Relaxed structures from a DFT study of gaseous TiMeF; name: fluoro(methyl)titanium

They can include metastable forms and fragments. An ion may have rearranged or come apart. Learned potentials proposed many of the starting structures.

The neutral form of TiMeF (1 C, 1 F, 3 H and 1 Ti atoms, triplet), relaxed in ωB97X-D3(BJ):
6
pbc="F F F"
Ti 0.205 -0.147 1.417
C -0.203 0.378 -0.587
H -1.246 0.707 -0.693
H -0.042 -0.443 -1.291
H 0.437 1.215 -0.903
F 0.849 -1.71 2.057

The cation of TiMeF (1 C, 1 F, 3 H and 1 Ti atoms, charge +1, doublet), relaxed in ωB97X-D3(BJ):
6
pbc="F F F"
Ti 0.173 -0.185 1.382
C -0.191 0.396 -0.5
H -1.26 0.641 -0.595
H 0.064 -0.387 -1.22
H 0.4 1.297 -0.72
F 0.815 -1.763 1.653

The anion of TiMeF (1 C, 1 F, 3 H and 1 Ti atoms, charge -1, doublet), relaxed in ωB97X-D3(BJ):
6
pbc="F F F"
Ti 0.228 -0.115 1.415
C -0.194 0.345 -0.642
H -1.24 0.692 -0.702
H -0.06 -0.454 -1.381
H 0.447 1.193 -0.936
F 0.819 -1.661 2.245
